Relaxed crystal structures

MnCo4Sn6 (Cm), relaxed in r2SCAN:
{"group": "Cm", "cell": {"a": 9.311, "b": 9.24, "c": 6.584, "beta": 134.96}, "sites": [["Mn", "2a", 0, 0, 0], ["Co", "2a", 0.2175, 0, 0.854], ["Co", "2a", 0.558, 0, 0.845], ["Co", "4b", 0.0366, 0.3264, 0.1372], ["Sn", "2a", 0.5206, 0, 0.433], ["Sn", "2a", 0.8451, 0, 0.4244], ["Sn", "4b", 0.2176, 0.2544, 0.9938], ["Sn", "4b", 0.2456, 0.1656, 0.5608]]}

La4Co2Sn5 (Amm2), relaxed in r2SCAN:
{"group": "Amm2", "cell": {"a": 4.434, "b": 9.221, "c": 15.404}, "sites": [["La", "2b", 0.5, 0, 0.325], ["La", "2b", 0.5, 0, 0.8284], ["La", "4e", 0.5, 0.2482, 0.5822], ["Co", "4d", 0, 0.2454, 0.2344], ["Sn", "2a", 0, 0, 0.4885], ["Sn", "2a", 0, 0, 0.6711], ["Sn", "2a", 0, 0, 0.157], ["Sn", "4d", 0, 0.2709, 0.4046]]}

UCoSn (P-62m), relaxed in r2SCAN:
{"group": "P-62m", "cell": {"a": 7.156, "c": 3.988}, "sites": [["U", "3f", 0.4225, 0, 0], ["Co", "1a", 0, 0, 0], ["Co", "2d", "1/3", "2/3", 0.5], ["Sn", "3g", 0.7522, 0, 0.5]]}
